Relaxed surfaces of ScWTa2C4 (P4/mmm)

Miller indices refer to the conventional cell with roughly a = 4.5 Å, c = 4.5 Å. A slab's termination, or an adsorbate's site, needn't be the most stable one. Unless it was free, the lattice is the bulk crystal's, which may come from another functional.

A (001) slab (8 C, 2 Sc, 4 Ta and 2 W atoms), relaxed in RPBE with the first 8 atoms held:
16
Lattice="4.4763 0 0 0 4.4763 0 0 0 21.646" pbc="T T F"
Sc 0 0 6.111
C 2.238 0 6.204
C 0 2.238 6.204
W 2.238 2.238 6.404
C 0 0 8.449
Ta 2.238 0 8.449
Ta 0 2.238 8.449
C 2.238 2.238 8.449
W 2.238 2.238 10.621
Sc 0 0 10.664
C 2.238 0 10.754
C 0 2.238 10.754
Ta 2.238 0 12.809
Ta 0 2.238 12.809
C 0 0 13.028
C 2.238 2.238 12.966

A (001) slab (8 C, 2 Sc, 4 Ta and 2 W atoms), relaxed in RPBE with the first 8 atoms held:
16
Lattice="4.4763 0 0 0 4.4763 0 0 0 21.646" pbc="T T F"
C 0 0 6.115
C 2.238 2.238 6.183
Ta 2.238 0 6.352
Ta 0 2.238 6.352
Sc 0 0 8.449
C 2.238 0 8.449
C 0 2.238 8.449
W 2.238 2.238 8.449
C 0 0 10.715
Ta 2.238 0 10.66
Ta 0 2.238 10.66
C 2.238 2.238 10.75
W 2.238 2.238 12.756
C 2.238 0 12.942
C 0 2.238 12.942
Sc 0 0 13.027

A (001) slab with H added as an adsorbate (16 C, 1 H, 4 Sc, 8 Ta and 4 W atoms), relaxed in RPBE with the first 16 atoms held:
33
Lattice="4.4763 4.4763 0 -4.4763 4.4763 0 0 0 21.646" pbc="T T F"
C 0 0 6.115
C 0 4.476 6.115
C -2.238 2.238 6.183
C 2.238 2.238 6.183
Ta 0 2.238 6.352
Ta -2.238 4.476 6.352
Ta 2.238 4.476 6.352
Ta 0 6.714 6.352
Sc 0 0 8.449
W -2.238 2.238 8.449
C 0 2.238 8.449
W 2.238 2.238 8.449
C -2.238 4.476 8.449
Sc 0 4.476 8.449
C 2.238 4.476 8.449
C 0 6.714 8.449
C 0 0 10.723
C -2.238 2.238 10.738
Ta 0.047 2.238 10.674
C 2.238 2.238 10.677
Ta 2.238 4.429 10.674
Ta -2.238 4.524 10.674
C 0 4.476 10.723
Ta -0.047 6.714 10.674
W -2.238 2.238 12.731
C -0.023 2.238 12.928
W 2.238 2.238 12.879
C -2.238 4.453 12.928
C 2.238 4.5 12.928
C 0.023 6.714 12.928
Sc 0 0 13.043
Sc 0 4.476 13.043
H 2.238 2.238 14.643

A (001) slab with H added as an adsorbate (16 C, 1 H, 4 Sc, 8 Ta and 4 W atoms), relaxed in RPBE with the first 16 atoms held:
33
Lattice="4.4763 4.4763 0 -4.4763 4.4763 0 0 0 21.646" pbc="T T F"
C 0 0 6.115
C 0 4.476 6.115
C -2.238 2.238 6.183
C 2.238 2.238 6.183
Ta 0 2.238 6.352
Ta -2.238 4.476 6.352
Ta 2.238 4.476 6.352
Ta 0 6.714 6.352
Sc 0 0 8.449
W -2.238 2.238 8.449
C 0 2.238 8.449
W 2.238 2.238 8.449
C -2.238 4.476 8.449
Sc 0 4.476 8.449
C 2.238 4.476 8.449
C 0 6.714 8.449
Ta 0 2.237 10.641
Ta -2.238 4.476 10.647
Ta 2.238 4.476 10.647
C 0 0.013 10.708
C 0 4.463 10.708
C -2.234 6.715 10.725
Ta -0.001 6.714 10.65
C 2.235 6.715 10.728
W -2.112 6.716 12.729
W 2.108 6.716 12.731
C -2.239 4.474 12.938
C 2.238 4.475 12.938
Sc 0 0.013 12.991
C 0.01 2.239 12.994
Sc 0 4.465 12.991
C -0.001 6.715 12.967
H -0.018 2.242 14.116

A (001) slab with N added as an adsorbate (16 C, 1 N, 4 Sc, 8 Ta and 4 W atoms), relaxed in RPBE with the first 16 atoms held:
33
Lattice="4.4763 4.4763 0 -4.4763 4.4763 0 0 0 21.646" pbc="T T F"
C 0 0 6.115
C 0 4.476 6.115
C -2.238 2.238 6.183
C 2.238 2.238 6.183
Ta 0 2.238 6.352
Ta -2.238 4.476 6.352
Ta 2.238 4.476 6.352
Ta 0 6.714 6.352
Sc 0 0 8.449
W -2.238 2.238 8.449
C 0 2.238 8.449
W 2.238 2.238 8.449
C -2.238 4.476 8.449
Sc 0 4.476 8.449
C 2.238 4.476 8.449
C 0 6.714 8.449
Ta 0.008 6.714 10.637
Ta 0.009 2.238 10.718
Ta 2.247 4.437 10.668
C -4.474 4.475 10.71
Ta -2.229 4.516 10.668
C 0.002 4.477 10.71
C -2.229 6.714 10.745
C 2.232 6.714 10.697
W 2.086 6.714 12.697
W -2.135 6.714 12.809
C -0.07 2.238 12.929
C -2.231 4.416 12.91
C 2.245 4.537 12.91
C -0.054 6.714 12.989
Sc 0.007 0.019 13.053
Sc 0.007 4.458 13.053
N 0.616 2.238 14.078

A (001) slab with N added as an adsorbate (16 C, 1 N, 4 Sc, 8 Ta and 4 W atoms), relaxed in RPBE with the first 16 atoms held:
33
Lattice="4.4763 4.4763 0 -4.4763 4.4763 0 0 0 21.646" pbc="T T F"
C 0 0 6.115
C 0 4.476 6.115
C -2.238 2.238 6.183
C 2.238 2.238 6.183
Ta 0 2.238 6.352
Ta -2.238 4.476 6.352
Ta 2.238 4.476 6.352
Ta 0 6.714 6.352
Sc 0 0 8.449
W -2.238 2.238 8.449
C 0 2.238 8.449
W 2.238 2.238 8.449
C -2.238 4.476 8.449
Sc 0 4.476 8.449
C 2.238 4.476 8.449
C 0 6.714 8.449
Ta -0.011 2.238 10.538
Ta 0.022 6.714 10.619
C 0.007 0.013 10.72
Ta -2.233 4.483 10.721
C 0.007 4.463 10.72
Ta 2.244 4.469 10.721
C -2.223 2.238 10.767
C -2.231 6.714 10.775
W -2.026 6.714 12.817
W 2.167 6.714 12.819
C 2.258 4.442 12.911
C -2.218 4.511 12.911
Sc 0.023 0.025 13.039
Sc 0.023 4.452 13.039
C -0.005 6.714 13.045
C -0.485 2.238 13.751
N 0.697 2.238 14.184

A (001) slab (16 C, 4 Sc, 8 Ta and 4 W atoms), relaxed in RPBE with the first 16 atoms held:
32
Lattice="4.4763 4.4763 0 -4.4763 4.4763 0 0 0 21.646" pbc="T T F"
C 0 0 6.115
C 0 4.476 6.115
C -2.238 2.238 6.183
C 2.238 2.238 6.183
Ta 0 2.238 6.352
Ta -2.238 4.476 6.352
Ta 2.238 4.476 6.352
Ta 0 6.714 6.352
Sc 0 0 8.449
W -2.238 2.238 8.449
C 0 2.238 8.449
W 2.238 2.238 8.449
C -2.238 4.476 8.449
Sc 0 4.476 8.449
C 2.238 4.476 8.449
C 0 6.714 8.449
C -2.239 2.238 10.749
Ta 0 2.238 10.65
C 2.238 2.238 10.749
Ta -2.239 4.476 10.652
C -0.001 4.477 10.71
Ta 2.237 4.476 10.652
C 4.475 4.476 10.71
Ta 0 6.714 10.653
W -2.234 2.238 12.751
W 2.237 2.238 12.751
C 0 2.238 12.941
C -2.237 4.476 12.94
C 2.239 4.477 12.94
C -0.001 6.714 12.938
Sc 0.001 4.478 13.022
Sc 0.001 8.951 13.022
